Relaxed surfaces of Au6SnGe3Si6P12 (R3m)

Miller indices refer to the conventional cell with roughly a = 14.4 Å, c = 8.8 Å. A slab's termination, or an adsorbate's site, needn't be the most stable one. Unless it was free, the lattice is the bulk crystal's, which may come from another functional.

A (11-20) slab (12 Au, 6 Ge, 24 P, 12 Si and 2 Sn atoms), relaxed in r2SCAN with the first 24 atoms held:
56
Lattice="8.813 0 0 -2.9377 8.3426 0 0 0 27.2714" pbc="T T F"
Si -1.467 4.166 10.77
P 6.526 6.275 10.784
P 3.729 8.24 10.785
Ge 1.232 1.736 11.358
Si 1.47 5.202 12.545
P 3.729 5.293 12.486
Si 4.408 3.147 12.555
P 0.688 7.311 12.578
P 6.666 3.152 12.664
Au 7.629 0.864 12.869
Au -1.764 7.501 12.906
Sn 5.259 0 14.365
Au 1.173 1.684 14.365
P 3.626 2.063 14.365
P 0.65 4.135 14.365
Ge -1.706 4.871 14.365
Au 4.691 6.616 14.365
Au -1.764 7.501 15.823
Au 7.629 0.864 15.861
P 6.666 3.152 16.066
Si 4.408 3.147 16.175
Si 1.47 5.202 16.185
P 3.729 5.293 16.244
P 0.688 7.311 16.152
P -2.052 6.363 6.914
P 6.533 0.191 6.969
Sn -0.385 4.267 7.079
Ge 4.254 1.001 7.333
Au 4.396 6.25 7.522
Au 1.925 2.633 7.78
Au 4.395 3.474 8.5
Au 1.908 5.268 8.593
Si -1.48 7.221 8.846
P 0.784 7.418 8.807
Si 7.289 0.994 8.871
P 6.734 3.181 8.851
P 0.737 1.015 9.044
Ge 4.185 5.931 10.176
P 3.603 2.095 10.743
P 0.787 4.09 10.728
Si 1.476 8.331 10.742
Ge 1.108 1.604 17.435
P 3.462 2.045 17.882
P 0.759 3.966 17.917
Si 7.326 4.124 18.043
P 6.525 6.265 17.974
Si 1.439 8.331 18.046
P 3.705 8.333 17.982
Ge 4.113 5.942 18.595
Au 4.648 3.24 19.474
Au 1.43 5.531 19.487
Si -1.325 7.527 19.51
P 0.689 1.137 19.862
Si 7.272 1.087 19.866
P 6.887 3.327 20.094
P 0.805 7.686 20.129

A (10-10) slab (18 Au, 9 Ge, 36 P, 18 Si and 3 Sn atoms), relaxed in r2SCAN with the first 31 atoms held:
84
Lattice="8.813 0 0 0 14.4498 0 0 0 27.5541" pbc="T T F"
P 6.563 0 11.692
P 6.526 3.644 11.652
P 6.526 10.806 11.652
Ge 4.17 3.007 12.02
Ge 4.17 11.443 12.02
Au 4.111 0 12.072
P 3.729 5.346 12.633
P 3.729 9.104 12.633
Si 1.47 5.405 12.725
Si 1.47 9.045 12.725
Au 1.754 1.496 12.892
Au 1.754 12.954 12.892
Ge 7.107 7.225 13.056
Sn 8.197 0 13.756
Si 7.345 3.63 13.761
P 0.65 7.225 13.792
Si 7.345 10.82 13.761
P 0.791 3.58 13.858
P 0.791 10.87 13.858
Au 4.111 1.458 14.598
Au 4.111 12.991 14.598
P 6.563 1.787 14.787
Si 4.408 5.415 14.78
P 6.666 5.524 14.775
P 6.666 8.926 14.775
Si 4.408 9.035 14.78
P 6.563 12.663 14.787
Au 1.754 0 15.483
P 3.588 3.581 15.823
P 3.588 10.869 15.823
P 3.626 7.225 15.863
Au 7.205 0 8.035
P 6.774 2.275 8.406
P 6.774 12.175 8.406
Ge 1.122 0 8.927
Si 4.658 1.85 8.858
Si 4.658 12.6 8.858
Sn 1.903 7.225 8.971
Si 1.322 3.54 9.299
Au 4.33 5.851 9.341
Au 4.33 8.598 9.341
Si 1.322 10.91 9.299
P 3.613 0 9.51
P 3.585 3.602 9.66
P 3.585 10.848 9.66
P 0.802 5.393 10.548
P 0.802 9.056 10.548
P 0.802 1.743 10.617
Si 7.348 1.83 10.573
Si 7.348 12.62 10.573
P 0.802 12.707 10.617
Au 7.252 5.798 10.755
Au 7.252 8.651 10.755
Au 4.963 7.225 11.648
Ge 1.239 4.122 16.193
Ge 1.239 10.328 16.193
Au 1.209 7.225 16.288
P 0.81 1.82 16.882
Si 7.364 1.873 16.878
P 0.81 12.63 16.882
Si 7.364 12.577 16.878
Au 7.652 5.792 17.149
Au 7.652 8.658 17.149
Ge 4.045 0 17.285
P 6.417 0 17.767
Si 4.38 3.651 17.976
P 6.677 3.702 18.029
P 6.677 10.748 18.029
Si 4.38 10.799 17.976
Sn 5.097 7.225 18.068
Au 1.35 5.437 18.486
Au 1.35 9.013 18.486
P 3.808 1.716 18.96
P 3.808 12.734 18.96
Si 1.565 1.8 19.085
Si 1.565 12.649 19.085
P 3.704 5.359 19.223
P 3.704 9.09 19.223
Au 7.607 0 19.789
Ge 7.513 2.618 20.053
P 0.81 3.649 20.09
P 0.81 10.801 20.09
Ge 7.513 11.832 20.053
P 1.079 0 20.387

A (10-11) slab (12 Au, 6 Ge, 24 P, 12 Si and 2 Sn atoms), relaxed in r2SCAN with the first 23 atoms held:
56
Lattice="8.8447 0 0 -2.9588 8.3351 0 0 0 27.2359" pbc="T T F"
P 2.131 0.069 10.786
P -0.648 2.032 10.786
Sn 4.674 6.619 11.45
P 2.134 3.022 12.507
Si 4.397 3.071 12.563
Si 1.423 5.17 12.563
P 5.127 0.942 12.66
P -0.827 5.147 12.66
Au 7.605 0.838 12.89
Au -1.755 7.447 12.89
Au 1.152 1.632 14.345
Ge 7.585 3.428 14.363
P 5.238 4.16 14.356
P 2.168 6.328 14.356
Au 4.647 6.58 14.382
Ge 0.693 8.295 14.363
Au 7.614 0.786 15.8
Au -1.806 7.439 15.8
P 5.129 0.946 16.078
P 2.146 3.039 16.132
Si 4.395 3.086 16.148
P -0.824 5.15 16.078
Si 1.438 5.174 16.148
P 7.931 2.108 6.973
P -0.667 8.179 6.973
Ge 6.359 3.962 7.298
Ge 1.606 7.318 7.298
Au 1.492 2.113 7.57
Au 3.955 5.601 7.817
Au 4.127 2.991 8.469
Au 1.438 4.89 8.469
P 5.126 0.843 8.83
Si 7.385 1.096 8.84
P -0.921 5.113 8.83
Si -1.437 7.326 8.84
P 5.161 7.308 8.935
Ge 1.688 2.39 10.184
P 5.101 4.109 10.719
P 2.166 6.181 10.719
Si 7.344 4.109 10.77
Si 1.416 8.295 10.77
Ge 4.726 6.693 17.434
P 8.028 1.99 17.932
P 5.077 4.325 17.889
P 2.377 6.231 17.889
P -0.81 8.232 17.932
Si 7.31 4.139 18.013
Si 1.455 8.273 18.013
Sn 1.713 2.426 18.729
Au 4.476 2.768 19.497
Au 1.111 5.144 19.497
Si 7.173 0.866 19.644
Si -1.583 7.05 19.644
P 5.079 7.192 19.909
P 5.002 0.579 20.106
P -1.128 4.908 20.106

A (21-31) slab (18 Au, 9 Ge, 36 P, 18 Si and 3 Sn atoms), relaxed in r2SCAN with the first 31 atoms held:
84
Lattice="8.8447 0 0 -0.0317 14.4109 0 0 0 27.593" pbc="T T F"
P 2.311 3.616 11.697
P 2.185 10.744 11.689
P 2.168 14.392 11.836
Au 4.678 0.006 12.088
Ge 4.658 2.986 12.069
Sn 4.674 11.485 12.118
P 5.093 5.334 12.692
Si 7.355 5.39 12.741
P 5.104 8.959 12.72
Si 7.354 8.975 12.767
Au 7.07 1.421 12.951
Au 7.09 12.922 12.951
Ge 1.699 7.189 13.104
P 8.063 3.532 13.795
Si 1.468 3.581 13.785
P 8.197 7.18 13.836
Si 1.423 10.787 13.806
Ge 0.693 14.393 13.803
P 8.017 10.815 13.902
Au 4.687 1.416 14.634
Au 4.647 12.917 14.677
P 2.202 1.693 14.795
Si 4.382 5.383 14.841
P 2.131 5.48 14.817
P 2.134 8.898 14.831
P 2.168 12.686 14.78
Si 4.397 8.968 14.855
Au 7.038 14.37 15.475
P 5.144 3.526 15.857
P 5.238 10.809 15.864
P 5.127 7.173 16.004
Au 1.59 14.382 8.109
P 2.033 2.244 8.485
P 2.021 12.116 8.505
Si 4.152 1.827 8.917
Si 4.139 12.54 8.936
Ge 7.691 14.407 8.974
Ge 6.956 7.178 9.174
Si 7.516 3.505 9.327
Si 7.549 10.849 9.317
Au 4.67 5.822 9.395
Au 4.653 8.511 9.367
P 5.286 10.778 9.536
P 5.197 14.403 9.547
P 5.262 3.552 9.708
P 7.982 5.412 10.551
P 7.964 8.95 10.563
P 8.039 1.728 10.686
Si 1.459 1.803 10.658
Si 1.403 12.581 10.659
P 7.996 12.65 10.659
Au 1.495 5.728 10.823
Au 1.48 8.584 10.817
Au 3.786 7.177 11.633
Ge 7.593 10.301 16.235
Sn 7.642 4.218 16.276
Au 7.572 7.129 16.295
Si 1.442 1.829 16.917
Si 1.409 12.556 16.901
P 7.99 12.587 16.931
P 8.04 1.709 16.951
Au 0.864 8.761 17.054
Ge 4.697 14.355 17.337
Au 1.47 6.03 17.374
P 2.349 14.388 17.853
Si 4.417 3.616 18.021
P 2.083 10.697 17.976
Si 4.362 10.694 17.975
P 2.132 3.704 18.053
Ge 3.834 7.059 18.054
Au 7.303 8.872 18.522
Au 7.438 5.477 18.664
P 5.023 1.683 19.014
P 4.946 12.618 18.997
Si 7.271 1.722 19.148
Si 7.187 12.52 19.126
P 5.025 5.396 19.229
P 4.927 8.892 19.193
Au 1.127 14.404 19.86
Ge 1.269 2.612 20.036
P 8.029 3.603 20.12
P 7.768 10.645 20.163
Sn 1.326 11.645 20.342
P 7.687 14.312 20.454

A (02-21) slab (18 Au, 9 Ge, 36 P, 18 Si and 3 Sn atoms), relaxed in r2SCAN with the first 37 atoms held:
84
Lattice="10.2038 0 0 0.0274 10.2038 0 0 0 28.8823" pbc="T T F"
Au 10.201 0.003 11.502
Sn 8.13 2.079 11.539
Ge 2.129 8.097 11.478
P 3.786 6.435 12.242
P 3.727 1.333 12.287
P 1.314 3.753 12.269
P 6.346 3.868 12.275
P 8.888 6.48 12.287
P 6.475 8.9 12.269
Au 2.025 0.035 13.589
Au 8.083 0.009 13.615
Au 10.201 2.121 13.615
Si 5.072 2.582 13.612
Si 2.533 5.114 13.586
Si 7.635 5.139 13.612
Si 5.111 7.684 13.586
Au 10.191 8.179 13.589
P 6.447 1.358 14.923
P 8.856 3.76 14.923
P 1.244 6.453 14.854
P 3.775 8.977 14.854
P 3.754 3.806 14.969
P 6.415 6.46 14.969
Au 10.164 0.04 15.648
Ge 2.101 2.151 15.724
Ge 8.075 8.108 15.724
Si 5.083 0.044 16.143
Si 10.174 5.121 16.143
Ge 7.203 3.009 16.58
Au 5.099 5.119 16.604
Sn 3.028 7.195 16.64
P 8.861 1.347 17.344
P 3.759 1.392 17.389
P 1.345 3.812 17.371
P 8.829 6.449 17.389
P 6.415 8.869 17.371
P 1.244 8.984 17.377
P 9.387 0.819 7.217
P 3.405 1.847 7.211
P 1.867 3.403 7.205
P 8.375 6.804 7.211
P 6.823 8.346 7.205
P 0.817 9.412 7.216
Si 2.426 0.213 8.519
Si 0.217 2.459 8.5
Si 10.012 7.778 8.519
Si 7.772 9.993 8.5
Au 4.953 3.052 8.715
Au 3.02 4.979 8.722
Au 7.166 5.259 8.715
Au 5.244 7.197 8.722
P 6.398 1.283 9.612
P 8.931 3.809 9.612
P 1.325 6.488 9.68
P 3.739 8.896 9.68
P 1.336 1.357 10.084
P 8.871 8.872 10.084
Au 5.085 5.133 10.622
Ge 2.963 2.973 10.723
Ge 7.25 7.249 10.723
Si 5.072 0.004 10.954
Si 10.213 5.132 10.954
Au 5.196 2.969 18.611
Au 7.248 5.016 18.611
Si 7.571 0.052 18.729
Si 10.159 2.633 18.729
Au 2.859 5.175 18.671
Au 5.049 7.359 18.671
Si 2.541 0.071 18.751
Si 10.153 7.663 18.751
P 6.3 1.275 20.097
P 1.478 1.61 20.082
P 8.939 3.907 20.097
P 1.288 6.487 20.116
P 8.617 8.73 20.082
P 3.741 8.933 20.116
Au 5.028 5.19 20.36
Ge 2.53 3.824 20.916
Ge 6.401 7.684 20.916
Au 0.073 10.158 20.974
Si 0.281 4.932 21.502
Ge 1.921 8.305 21.548
Si 5.298 9.936 21.502
Sn 8.302 1.907 21.699

A (01-12) slab (18 Au, 9 Ge, 36 P, 18 Si and 3 Sn atoms), relaxed in r2SCAN with the first 31 atoms held:
84
Lattice="8.8447 0 0 0 14.4498 0 0 0 27.5489" pbc="T T F"
P 2.202 7.225 11.617
P 2.311 3.58 11.728
P 2.311 10.87 11.728
Au 4.163 0 12.096
Si 1.468 5.405 12.745
P 8.063 5.438 12.707
Si 1.468 9.045 12.745
P 8.063 9.012 12.707
P 8.086 1.701 12.809
P 8.086 12.749 12.809
Au 1.719 1.496 12.957
Au 1.719 12.954 12.957
P 5.093 3.581 13.713
P 5.144 7.225 13.735
P 5.093 10.869 13.713
Ge 6.611 0 13.796
Si 7.355 3.595 13.786
Si 7.355 10.855 13.786
Au 4.111 1.458 14.614
Sn 7.633 7.225 14.591
Au 4.111 12.991 14.614
Si 4.382 5.415 14.833
Si 4.382 9.035 14.833
P 2.131 5.346 14.905
P 2.131 9.104 14.905
Au 1.728 0 15.453
Ge 1.699 3.007 15.525
Ge 1.699 11.443 15.525
P 8.088 0 15.773
P 8.197 3.645 15.884
P 8.197 10.805 15.884
P 4.744 0 7.162
Ge 7.187 2.618 7.519
P 5.093 3.671 7.451
P 5.093 10.779 7.451
Ge 7.187 11.832 7.519
Au 7.037 0 7.725
P 2.153 5.473 8.409
P 2.153 8.977 8.409
P 2.064 1.826 8.511
Si 4.305 1.831 8.453
P 2.064 12.624 8.511
Si 4.305 12.619 8.453
Au 4.542 5.446 9.045
Au 4.542 9.004 9.045
Ge 0.966 7.225 9.512
Si 1.488 3.703 9.589
P 8.023 3.702 9.559
Si 1.488 10.746 9.589
P 8.023 10.748 9.559
P 8.183 0 9.76
Sn 1.851 0 10.341
Au 6.969 5.766 10.442
Au 6.969 8.684 10.442
P 5.054 1.83 10.674
Si 7.307 1.863 10.7
P 5.054 12.62 10.674
Si 7.307 12.587 10.7
Au 4.631 7.225 11.234
Ge 4.648 4.123 11.371
Ge 4.648 10.326 11.371
Au 1.003 7.225 16.025
P 5.078 1.79 16.867
Si 7.334 1.838 16.927
Au 7.417 5.738 16.87
Au 7.417 8.712 16.87
Si 7.334 12.612 16.927
P 5.078 12.66 16.867
P 5.025 5.46 17.031
P 5.025 8.99 17.031
P 2.267 3.57 17.891
P 2.267 10.88 17.891
P 2.097 0 17.957
Si 4.523 3.542 18.197
Si 4.523 10.908 18.197
Au 1.748 5.863 18.28
Au 1.748 8.587 18.28
Ge 4.027 7.225 18.417
Si 1.166 1.848 18.746
Si 1.166 12.602 18.746
Sn 4.693 0 18.815
P 7.874 2.284 19.103
P 7.874 12.166 19.103
Au 7.512 0 19.517

A (40-41) slab (24 Au, 12 Ge, 48 P, 24 Si and 4 Sn atoms), relaxed in r2SCAN with the first 56 atoms held:
112
Lattice="14.411 0 0 7.1666 12.5026 0 0 0 24.7161" pbc="T T F"
Ge 21.558 12.491 10.088
Au 8.611 3.304 10.539
Au 7.149 5.828 10.539
Au 5.701 3.304 10.584
Si 12.579 3.093 10.833
Si 16.164 3.119 10.839
Si 8.939 9.375 10.833
Si 19.765 9.36 10.81
Si 10.745 12.472 10.839
Si 17.95 12.493 10.81
Sn 11.455 6.637 11.112
Au 14.387 6.608 11.091
Ge 17.367 6.588 11.077
Au 12.887 9.196 11.091
Au 15.797 9.153 11.106
Ge 14.352 11.791 11.077
P 5.476 1.001 11.508
P 8.894 1.015 11.518
P 10.72 4.146 11.538
P 3.592 4.253 11.508
P 5.303 7.211 11.518
P 8.928 7.239 11.538
P 1.688 0.978 11.57
P 12.681 0.964 11.561
P 17.906 10.375 11.569
P 7.143 10.523 11.561
P 14.367 4.187 11.68
P 10.778 10.383 11.68
Ge 7.166 4.152 13.036
Au 12.887 7.467 13.532
Au 15.797 7.468 13.487
Au 14.335 9.991 13.487
Si 5.374 1.022 13.758
Si 8.959 1.036 13.781
Si 10.764 4.133 13.787
Si 3.559 4.154 13.758
Si 5.354 7.257 13.781
Si 8.939 7.283 13.787
Au 12.907 0.857 14.039
Ge 14.372 3.452 14.025
Au 7.162 10.771 14.039
Ge 10.142 10.752 14.025
Au 1.405 0.814 14.055
Sn 18.641 10.801 14.06
P 3.515 2.037 14.518
P 7.162 2.184 14.509
P 5.456 5.128 14.509
P 8.874 5.142 14.518
P 12.662 5.165 14.456
P 16.08 5.179 14.467
P 17.906 8.31 14.486
P 10.778 8.417 14.456
P 12.489 11.375 14.467
P 16.114 11.402 14.486
P 10.797 2.044 14.628
P 7.143 8.351 14.628
Ge 14.344 8.311 7.218
Si 12.571 5.234 7.616
Si 10.792 8.304 7.616
Si 16.144 5.259 7.666
Si 17.9 8.285 7.689
Si 12.591 11.391 7.666
Si 16.09 11.409 7.689
Sn 4.42 2.561 8.029
Ge 9.941 2.532 8.244
Ge 7.14 7.366 8.244
Au 19.826 11.487 8.24
Au 14.312 1.961 8.252
Au 7.215 2.343 8.323
Au 8.699 5.04 8.311
Au 5.621 5.095 8.323
Au 8.819 11.441 8.252
P 10.633 0.178 8.546
P 5.442 9.136 8.546
P 3.691 0.078 8.567
P 1.903 3.163 8.567
P 12.298 3.154 8.564
P 10.793 6.254 8.569
P 14.342 6.251 8.622
P 8.852 9.1 8.564
P 12.555 9.334 8.622
P 16.134 9.348 8.64
P 17.895 6.263 8.7
P 14.333 12.411 8.7
Ge 14.306 8.289 16.22
Au 14.343 1.789 16.359
Au 8.685 11.554 16.359
Au 20.016 11.598 16.44
Si 12.508 5.129 16.741
Si 10.67 8.301 16.741
Si 16.153 5.155 16.761
Si 17.991 8.28 16.766
Si 12.505 11.451 16.761
Si 16.13 11.491 16.766
Au 8.574 4.968 16.917
Ge 10.333 2.27 16.986
Au 7.082 2.424 16.964
Au 5.625 4.938 16.964
Ge 7.108 7.836 16.986
Sn 4.058 2.351 17.082
P 10.625 6.157 17.498
P 14.322 6.28 17.487
P 12.571 9.303 17.487
P 16.079 9.317 17.456
P 7.138 0.062 17.584
P 12.559 3.034 17.595
P 16.018 3.095 17.644
P 3.604 6.162 17.584
P 8.878 9.387 17.595
P 19.777 9.39 17.594
P 10.651 12.358 17.644
P 17.982 12.489 17.594

A (41-50) slab (24 Au, 12 Ge, 48 P, 24 Si and 4 Sn atoms), relaxed in r2SCAN with the first 50 atoms held:
112
Lattice="8.813 0 0 -2.9377 22.0724 0 0 0 27.3149" pbc="T T F"
Ge 4.17 4.201 11.364
P 3.729 6.614 11.524
Au 4.111 17.357 11.457
P 6.563 1.187 11.61
Si 1.47 6.689 11.603
Ge 7.107 8.539 11.584
Si -1.467 12.202 11.597
P -2.25 17.716 11.581
P 0.791 12.27 11.683
Au 4.111 1.258 11.983
Au 4.111 14.493 12.008
P 0.65 8.678 12.307
P 6.563 14.206 12.256
P 3.588 19.673 12.259
Au 1.754 2.882 12.506
Ge 1.232 20.369 12.5
Au 1.754 16.092 12.602
Si 4.408 10.642 12.935
Si 7.345 5.142 12.956
P 6.666 10.534 12.95
P 0.791 5.112 13.061
Au -1.184 22.017 13.071
P 0.791 18.188 13.545
Sn 8.197 1.577 13.636
Si 4.408 7.087 13.619
P 6.666 7.193 13.593
P 3.588 12.64 13.612
Si -1.467 18.147 13.646
Ge 1.232 12.084 14.094
Au 4.111 3.168 14.188
P 6.563 3.526 14.312
P 3.626 9.07 14.341
P 0.791 14.497 14.255
Si -1.467 14.572 14.334
Ge 4.17 16.422 14.315
Si 4.408 20.085 14.328
P -2.147 20.153 14.414
Au 4.111 0.304 14.739
Au 1.173 9.141 14.713
P 6.563 0.017 14.987
P 3.588 5.483 14.99
P 6.526 16.561 15.038
Ge 1.232 6.179 15.231
Au -1.184 10.765 15.236
Au 1.754 1.903 15.332
Si 4.408 13.025 15.687
P 3.729 18.417 15.681
Si 1.47 18.525 15.666
Au 7.629 7.828 15.802
P 6.666 12.995 15.791
Au 7.169 0.483 8.042
P 6.737 2.788 7.972
Sn 2.387 8.04 8.139
Si 4.629 2.435 8.512
Au 4.666 6.274 8.467
Si 1.273 4.277 8.643
P 0.832 10.135 8.705
P 3.802 20.386 8.829
Ge 1.097 0.664 8.904
P 3.536 4.29 8.909
Au 7.291 9.753 9.195
Si 1.69 20.894 9.219
P 3.575 0.751 9.487
P 0.757 6.356 9.487
Au 7.192 6.878 9.488
P 6.595 12.122 9.498
Au 4.819 8.553 9.851
Si -1.672 19.283 9.998
Ge 4.303 12.671 10.079
Au 1.46 17.08 10.134
P 0.783 2.706 10.23
Si 7.332 2.789 10.18
P 0.603 19.299 10.263
Sn -0.987 15.598 10.379
Au 1.562 14.283 10.61
Si 1.426 10.263 10.809
P 3.695 10.42 10.808
P 6.524 4.773 10.892
Si 4.395 21.249 10.862
P -2.151 21.337 10.893
P 0.784 4.028 16.344
Si 7.335 4.074 16.341
P 3.814 15.089 16.303
Si 1.569 14.989 16.388
P 0.695 20.563 16.359
Sn 5.117 9.537 16.471
Au 1.328 11.274 16.595
Ge -1.689 19.975 16.835
P 0.737 0.365 17.036
Au -1.156 16.877 17.03
Si 7.262 0.409 17.122
Si 4.356 6.032 17.078
P 6.641 6.072 17.144
Ge 3.992 2.366 17.155
Au 1.304 7.98 17.24
P 3.711 11.579 17.232
P 1.151 17.032 17.355
P 6.384 2.448 17.602
Ge -1.345 14.323 17.701
Au 4.421 19.396 17.655
P 0.83 13.389 17.761
P 3.679 7.957 17.966
Si 1.53 21.05 18.371
P 3.773 4.374 18.467
Si 1.542 4.529 18.479
Si 1.571 1.21 18.92
P 3.718 21.235 18.9
P 0.777 6.505 19.131
P 3.723 0.905 19.189
Ge 7.398 5.601 19.42
Au 7.653 2.988 19.47
P 1.076 2.995 20.14

A (32-51) slab (24 Au, 12 Ge, 48 P, 24 Si and 4 Sn atoms), relaxed in r2SCAN with the first 50 atoms held:
112
Lattice="8.8447 0 0 2.8955 22.0017 0 0 0 27.3238" pbc="T T F"
Ge 4.658 4.183 11.411
Au 4.656 17.277 11.497
P 5.093 6.607 11.579
Si 7.355 6.671 11.616
Ge 1.699 8.507 11.631
Si 10.268 12.172 11.639
P 11.015 17.58 11.603
P 8.017 12.217 11.728
P 2.2 1.188 11.752
Au 4.678 1.261 11.995
Au 4.647 14.428 12.09
P 2.168 14.221 12.236
P 5.112 19.581 12.298
P 8.197 8.636 12.352
Au 7.07 2.814 12.574
Au 7.038 16.006 12.599
Sn 7.601 20.389 12.579
P 8.063 5.047 13.003
Si 1.468 5.093 12.984
P 2.134 10.512 13.003
Si 4.397 10.585 13.014
Au 10.017 21.958 13.125
P 2.131 7.153 13.637
P 8.032 18.023 13.649
Ge 0.725 1.562 13.683
Si 4.382 7.062 13.679
P 5.238 12.583 13.656
Si 10.281 18.047 13.692
Ge 7.585 12.034 14.141
Au 4.687 3.127 14.227
P 2.202 3.43 14.332
P 8.02 14.458 14.308
Si 10.282 14.522 14.345
Ge 4.626 16.358 14.361
Si 4.35 20.023 14.368
P 5.127 9.04 14.482
P 10.944 20.069 14.457
Au 7.605 9.112 14.724
Au 4.678 0.278 14.82
P 2.2 0.071 14.966
P 5.144 5.431 15.028
P 2.279 16.488 15.082
Au 7.07 1.856 15.329
Sn 7.633 6.239 15.309
Au 9.997 10.665 15.304
P 2.146 12.898 15.732
Si 4.395 12.944 15.713
P 5.061 18.363 15.733
Si 7.324 18.437 15.744
Au 1.204 7.808 15.855
Au 1.663 0.458 8.121
P 2.071 2.762 8.053
Au 4.16 6.244 8.5
Ge 6.489 7.989 8.454
Si 4.188 2.423 8.563
Si 7.551 4.247 8.67
P 7.952 9.925 8.771
Ge 7.743 0.663 8.943
P 4.99 20.307 8.936
P 5.289 4.273 8.958
Au 1.517 9.634 9.243
Si 7.107 20.807 9.318
P 5.27 0.752 9.52
P 8.06 6.356 9.488
Au 1.63 6.816 9.543
P 2.036 12.023 9.495
Au 4.062 8.508 9.863
Sn 4.574 12.702 9.906
Si 10.528 19.194 10.025
Au 7.487 16.924 10.148
P 8.265 19.146 10.118
P 8.048 2.696 10.288
Si 1.467 2.771 10.261
Au 7.272 14.199 10.627
Ge 9.853 15.603 10.551
P 2.302 4.751 10.93
Si 7.391 10.196 10.883
P 5.138 10.331 10.905
Si 4.344 21.189 10.943
P 10.935 21.255 10.932
P 4.983 15.01 16.347
P 8.061 3.904 16.439
Si 1.468 4.003 16.386
P 8.075 20.478 16.421
Ge 3.789 9.452 16.46
Si 7.228 14.892 16.454
Au 7.437 11.167 16.653
Ge 10.455 19.888 16.866
Au 9.96 16.931 17.043
P 8.068 0.341 17.061
Si 1.522 0.406 17.133
Si 4.412 6.022 17.118
Ge 4.802 2.347 17.213
P 2.136 6.017 17.184
P 5.008 11.397 17.225
Au 7.428 8.038 17.384
P 7.652 16.936 17.433
P 2.424 2.415 17.673
Au 4.265 19.298 17.69
P 4.998 8.019 17.946
P 7.821 13.272 17.86
Sn 10.235 14.237 17.918
P 5.035 4.377 18.512
Si 7.268 4.474 18.545
Si 7.227 20.901 18.46
Si 7.185 1.189 18.921
P 5.014 21.145 18.893
P 5.054 0.841 19.248
P 8.029 6.455 19.177
Au 1.11 2.922 19.52
Ge 1.361 5.542 19.455
P 7.719 2.921 20.198

A (11-20) slab (24 Au, 12 Ge, 48 P, 24 Si and 4 Sn atoms), relaxed in r2SCAN:
112
Lattice="8.8447 0 0 -2.9904 16.6253 0 0 0 28.7298" pbc="T T F"
P 0.953 2.02 6.883
Sn 7.458 7.229 7.245
P 5.702 0.135 7.43
Ge 2.367 3.875 7.397
Au 7.479 1.737 7.457
Au 4.919 5.886 7.963
Si 4.303 9.586 8.62
Si 1.546 0.956 8.709
Au 4.58 3.282 8.692
Au 7.242 4.688 8.657
P 3.681 13.438 8.691
P 3.997 1 8.789
P 0.774 5.08 8.848
Si 1.196 7.33 8.785
P 6.625 9.267 8.823
P -2.394 15.529 8.868
Si 4.107 15.651 8.929
P 3.514 7.473 8.967
Au -0.976 11.292 9.237
Au 1.391 12.998 9.241
Ge 7.261 2.433 10.172
Ge 1.285 10.649 10.272
Si 4.317 12.564 10.63
P 0.805 1.992 10.693
P 3.657 10.387 10.688
P 0.493 14.694 10.721
Si 4.473 0.106 10.803
Si 1.468 4.141 10.766
P 3.703 4.386 10.817
P 6.459 6.306 10.773
P 0.732 8.333 10.789
Si 7.31 8.379 10.768
P -2.268 12.68 10.756
P 6.706 0.127 10.867
Ge -1.885 15.057 11.213
Ge 4.089 6.756 11.315
P 6.726 3.115 12.499
P 0.731 11.422 12.502
Si 1.367 13.604 12.524
Si 4.474 3.199 12.569
P 0.728 5.23 12.587
Si 7.327 5.281 12.559
Si -1.532 11.515 12.55
P 3.614 13.543 12.554
P 3.702 1.085 12.671
P 6.597 9.38 12.653
Au 1.193 0.814 12.822
Au 4.096 9.188 12.808
Au 1.686 7.502 12.901
Au 4.634 15.766 12.896
Ge 5.176 0.073 14.365
Au 7.601 1.706 14.365
Sn 1.184 3.329 14.365
P 3.682 4.276 14.365
P 6.611 6.411 14.365
Au 4.12 6.729 14.365
Ge -0.785 8.407 14.365
Au 1.601 10.036 14.365
Sn 4.05 11.671 14.365
P 6.55 12.581 14.365
P 0.669 14.719 14.365
Au -1.809 14.994 14.365
Au 1.686 7.502 15.829
Au 4.634 15.766 15.834
Au 1.193 0.814 15.908
Au 4.096 9.188 15.922
P 3.702 1.085 16.059
P 0.728 5.23 16.143
P 6.597 9.38 16.077
P 6.726 3.115 16.23
Si 4.474 3.199 16.161
Si 7.327 5.281 16.17
P 0.731 11.422 16.228
Si -1.532 11.515 16.18
P 3.614 13.543 16.176
Si 1.367 13.604 16.206
Ge 4.089 6.756 17.414
Ge -1.885 15.057 17.516
Si 4.473 0.106 17.927
P 6.706 0.127 17.862
P 3.703 4.386 17.913
P 0.732 8.333 17.94
P 0.805 1.992 18.037
Si 1.468 4.141 17.964
P 6.459 6.306 17.956
Si 7.31 8.379 17.962
P 3.657 10.387 18.042
P -2.268 12.68 17.974
P 0.493 14.694 18.009
Si 4.317 12.564 18.099
Ge 1.285 10.649 18.458
Ge 7.261 2.433 18.558
Au -0.976 11.292 19.492
Au 1.391 12.998 19.489
P 3.514 7.473 19.763
Si 4.107 15.651 19.8
P 3.997 1 19.941
P 0.774 5.08 19.882
Si 1.196 7.33 19.944
P 6.625 9.267 19.906
P -2.394 15.529 19.862
Si 1.546 0.956 20.021
Au 4.58 3.282 20.038
P 3.681 13.438 20.039
Au 7.242 4.688 20.073
Si 4.303 9.586 20.11
Au 4.919 5.886 20.767
P 5.702 0.135 21.3
Au 7.479 1.737 21.273
Ge 2.367 3.875 21.333
Sn 7.458 7.229 21.485
P 0.953 2.02 21.847
